Relaxed surfaces of LaTh2NbO8 (I-42m)

Miller indices refer to the conventional cell with roughly a = 5.6 Å, c = 11.4 Å. A slab's termination, or an adsorbate's site, needn't be the most stable one. Unless it was free, the lattice is the bulk crystal's, which may come from another functional.

A (001) slab with LaNbO4 beyond the crystal's formula (La3Nb3O20Th4), relaxed in r2SCAN:
30
Lattice="5.5579 0 0 0 5.5579 0 0 0 29.1549" pbc="T T F"
O 1.049 1.049 7.99
O 4.509 4.509 7.99
La 2.779 2.779 8.912
Nb 0 0 9.028
O 4.329 1.229 9.942
O 1.229 4.329 9.942
O 1.58 1.58 10.636
O 3.978 3.978 10.636
Th 2.779 0 11.732
Th 0 2.779 11.732
O 4.396 1.162 12.825
O 1.162 4.396 12.825
O 1.682 1.682 13.504
O 3.876 3.876 13.504
La 0 0 14.577
Nb 2.779 2.779 14.577
O 3.876 1.682 15.65
O 1.682 3.876 15.65
O 1.162 1.162 16.33
O 4.396 4.396 16.33
Th 2.779 0 17.423
Th 0 2.779 17.423
O 3.978 1.58 18.519
O 1.58 3.978 18.519
O 1.229 1.229 19.213
O 4.329 4.329 19.213
Nb 0 0 20.127
La 2.779 2.779 20.243
O 4.509 1.049 21.165
O 1.049 4.509 21.165

A (001) slab with La2Nb2O14 beyond the crystal's formula (La6Nb6O46Th8), relaxed in r2SCAN:
66
Lattice="5.5579 0 0 0 11.1158 0 0 0 36.2438" pbc="T T F"
O 4.797 3.729 9.391
O 4.402 4.646 10.106
O 3.787 1.693 11.518
O 1.256 3.261 11.563
O 2.268 4.28 11.577
O 3.83 7.399 11.553
O 1.694 9.464 11.566
La 5.515 5.549 12.441
La 0.039 11.083 12.456
Nb 2.751 8.386 12.596
Nb 2.873 2.654 12.689
O 1.537 7.136 13.482
O 3.977 9.619 13.524
O 1.516 1.484 13.574
O 4.045 3.996 13.582
O 4.169 1.369 14.096
O 1.218 4.339 14.171
O 4.341 6.766 14.171
O 1.162 9.92 14.207
Th 2.741 0.014 15.302
Th 5.531 2.815 15.279
Th 2.768 5.561 15.264
Th 5.536 8.328 15.293
O 1.634 7.202 16.346
O 1.562 1.615 16.404
O 3.936 3.976 16.422
O 3.94 9.523 16.39
O 4.425 1.104 16.999
O 1.067 4.475 17.042
O 4.467 6.664 17.053
O 1.085 10.03 17.062
Nb 5.522 0.018 18.103
La 2.749 2.779 18.122
Nb 5.522 5.54 18.141
La 2.771 8.337 18.122
O 1.067 1.082 19.202
O 4.425 4.454 19.245
O 1.085 6.643 19.181
O 4.467 10.01 19.191
O 3.936 1.582 19.822
O 1.562 3.943 19.84
O 3.94 7.15 19.854
O 1.634 9.471 19.897
Th 2.741 5.544 20.942
Th 5.531 2.743 20.965
Th 5.536 8.345 20.951
Th 2.768 11.113 20.98
O 1.162 6.753 22.037
O 1.218 1.219 22.073
O 4.169 4.189 22.147
O 4.341 9.907 22.073
O 4.045 1.562 22.662
O 1.516 4.074 22.67
O 3.977 7.055 22.72
O 1.537 9.538 22.762
Nb 2.873 2.904 23.554
Nb 2.751 8.288 23.648
La 5.515 0.009 23.803
La 0.039 5.591 23.788
O 2.268 1.278 24.667
O 1.256 2.297 24.681
O 3.787 3.865 24.725
O 1.694 7.21 24.678
O 3.83 9.274 24.691
O 4.402 0.911 26.138
O 4.797 1.829 26.853

A (001) slab with La2Nb2O14 beyond the crystal's formula (La6Nb6O46Th8, net moment 4 μB), relaxed in r2SCAN:
66
Lattice="5.5579 0 0 0 11.1158 0 0 0 36.2438" pbc="T T F"
O 4.832 3.757 9.086
O 4.755 4.782 9.714
O 3.728 1.738 11.517
O 2.186 4.313 11.528
O 3.818 7.355 11.536
O 1.15 3.272 11.574
O 1.693 9.433 11.56
La 5.544 5.523 12.455
La 0.023 11.089 12.477
Nb 2.756 8.359 12.583
Nb 2.793 2.714 12.66
O 1.542 7.118 13.487
O 3.978 9.593 13.509
O 1.514 1.493 13.58
O 4.015 3.993 13.557
O 4.205 1.318 14.103
O 1.215 4.323 14.175
O 4.351 6.753 14.174
O 1.157 9.921 14.201
Th 2.742 0.01 15.297
Th 5.517 2.791 15.277
Th 2.768 5.556 15.266
Th 5.539 8.32 15.291
O 1.541 1.59 16.414
O 3.911 3.946 16.4
O 1.634 7.194 16.352
O 3.94 9.514 16.381
O 4.412 1.099 17.008
O 1.054 4.47 17.041
O 4.467 6.65 17.057
O 1.087 10.015 17.058
Nb 5.531 0.016 18.091
La 2.732 2.779 18.122
La 2.774 8.337 18.122
Nb 5.531 5.542 18.152
O 1.054 1.088 19.203
O 4.412 4.459 19.236
O 1.087 6.659 19.186
O 4.467 10.024 19.187
O 3.911 1.612 19.844
O 1.541 3.968 19.83
O 3.94 7.159 19.863
O 1.634 9.479 19.892
Th 2.742 5.548 20.947
Th 2.768 0.002 20.978
Th 5.517 2.766 20.967
Th 5.539 8.353 20.952
O 1.157 6.753 22.042
O 1.215 1.235 22.069
O 4.205 4.24 22.141
O 4.351 9.921 22.069
O 4.015 1.565 22.686
O 1.514 4.065 22.664
O 3.978 7.081 22.735
O 1.542 9.556 22.757
Nb 2.793 2.844 23.584
Nb 2.756 8.315 23.661
La 5.544 0.034 23.789
La 0.023 5.584 23.766
O 2.186 1.244 24.716
O 1.15 2.286 24.67
O 3.728 3.82 24.727
O 1.693 7.241 24.684
O 3.818 9.319 24.708
O 4.755 0.776 26.53
O 4.832 1.801 27.158

A (001) slab with La2Nb2O12 beyond the crystal's formula (La6Nb6O44Th8), relaxed in r2SCAN:
64
Lattice="5.5579 0 0 0 11.1158 0 0 0 36.2438" pbc="T T F"
O 4.607 4.428 10.174
O 5.123 3.455 10.77
O 1.945 4.124 11.509
O 3.797 7.383 11.54
O 3.869 1.943 11.629
O 1.685 9.456 11.552
La 5.445 5.602 12.378
La 5.545 0.008 12.461
Nb 2.72 8.379 12.588
Nb 2.703 2.973 12.652
O 1.511 1.608 13.381
O 1.49 7.139 13.476
O 3.958 9.599 13.509
O 4 4.051 13.635
O 1.276 4.275 14.114
O 4.37 1.188 14.213
O 4.29 6.798 14.171
O 1.158 9.952 14.19
Th 2.767 0.013 15.275
Th 5.542 2.801 15.28
Th 2.75 5.578 15.291
Th 5.498 8.362 15.27
O 1.679 1.704 16.303
O 1.535 7.177 16.365
O 3.866 9.499 16.375
O 4.011 4.042 16.455
O 4.48 1.11 17.048
O 1.118 4.47 17.03
O 4.389 6.702 17.03
O 1.025 10.07 17.08
Nb 5.494 5.548 18.046
La 2.797 2.779 18.122
La 2.701 8.337 18.122
Nb 5.494 0.01 18.197
O 1.118 1.087 19.214
O 4.48 4.448 19.195
O 1.025 6.603 19.164
O 4.389 9.972 19.214
O 4.011 1.516 19.789
O 1.679 3.854 19.941
O 3.866 7.174 19.869
O 1.535 9.496 19.878
Th 5.542 2.757 20.964
Th 2.767 5.545 20.969
Th 5.498 8.312 20.974
Th 2.75 11.096 20.953
O 4.37 4.37 22.03
O 1.276 1.283 22.129
O 1.158 6.722 22.054
O 4.29 9.876 22.072
O 4 1.506 22.608
O 3.958 7.075 22.735
O 1.49 9.534 22.767
O 1.511 3.95 22.863
Nb 2.703 2.585 23.592
Nb 2.72 8.294 23.655
La 5.545 5.55 23.783
La 5.445 11.072 23.866
O 3.869 3.614 24.614
O 1.945 1.433 24.735
O 1.685 7.217 24.692
O 3.797 9.291 24.704
O 5.123 2.103 25.474
O 4.607 1.13 26.069

A (001) slab with La2Nb2O10 beyond the crystal's formula (La6Nb6O42Th8), relaxed in r2SCAN:
62
Lattice="5.5579 0 0 0 11.1158 0 0 0 30.5086" pbc="T T F"
O 1.176 3.402 8.604
O 2.22 4.451 8.589
O 3.802 1.825 8.694
O 3.935 7.294 8.671
O 1.833 9.391 8.687
La 0.065 5.563 9.569
La 0.156 11.086 9.62
Nb 2.799 2.853 9.723
Nb 2.885 8.328 9.719
O 1.65 7.114 10.638
O 4.124 9.555 10.618
O 1.674 1.544 10.672
O 4.088 3.99 10.673
O 4.491 1.169 11.308
O 1.339 4.305 11.263
O 4.452 6.755 11.317
O 1.311 9.916 11.321
Th 2.893 0.007 12.419
Th 0.101 2.77 12.404
Th 2.875 5.545 12.404
Th 0.102 8.327 12.417
O 1.714 1.608 13.522
O 4.053 3.944 13.513
O 1.708 7.158 13.513
O 4.03 9.482 13.494
O 4.564 1.087 14.181
O 1.202 4.455 14.156
O 4.56 6.653 14.183
O 1.19 10.018 14.187
Nb 0.108 5.552 15.241
Nb 0.108 0.006 15.268
La 2.884 2.779 15.254
La 2.874 8.337 15.254
O 4.564 4.47 16.328
O 1.19 6.656 16.322
O 4.56 10.021 16.325
O 1.202 1.102 16.353
O 4.053 1.614 16.995
O 1.714 3.95 16.987
O 4.03 7.192 17.015
O 1.708 9.516 16.996
Th 2.875 0.013 18.104
Th 0.101 2.788 18.105
Th 2.893 5.551 18.09
Th 0.102 8.347 18.092
O 1.339 1.253 19.245
O 4.491 4.389 19.2
O 1.311 6.758 19.188
O 4.452 9.919 19.192
O 4.088 1.568 19.835
O 1.674 4.013 19.837
O 4.124 7.119 19.89
O 1.65 9.56 19.87
Nb 2.799 2.705 20.785
Nb 2.885 8.346 20.79
La 0.156 5.588 20.888
La 0.065 11.111 20.939
O 3.802 3.733 21.814
O 1.833 7.283 21.821
O 3.935 9.379 21.838
O 2.22 1.107 21.92
O 1.176 2.156 21.904

A (001) slab with Nb2Th2O12 beyond the crystal's formula (LaNb3O20Th4, net moment 2 μB), relaxed in r2SCAN:
28
Lattice="5.5579 0 0 0 5.5579 0 0 0 29.1549" pbc="T T F"
O 0.47 0.47 7.7
O 5.088 5.088 7.7
Nb 0 0 9.688
O 4.288 1.27 10.274
O 1.27 4.288 10.274
O 1.259 1.259 10.573
O 4.299 4.299 10.573
Th 2.779 0 11.781
Th 0 2.779 11.781
O 4.35 1.207 12.962
O 1.207 4.35 12.962
O 1.7 1.7 13.436
O 3.857 3.857 13.436
La 0 0 14.577
Nb 2.779 2.779 14.577
O 3.857 1.7 15.719
O 1.7 3.857 15.719
O 1.207 1.207 16.193
O 4.35 4.35 16.193
Th 2.779 0 17.374
Th 0 2.779 17.374
O 4.299 1.259 18.582
O 1.259 4.299 18.582
O 1.27 1.27 18.881
O 4.288 4.288 18.881
Nb 0 0 19.467
O 5.088 0.47 21.455
O 0.47 5.088 21.455
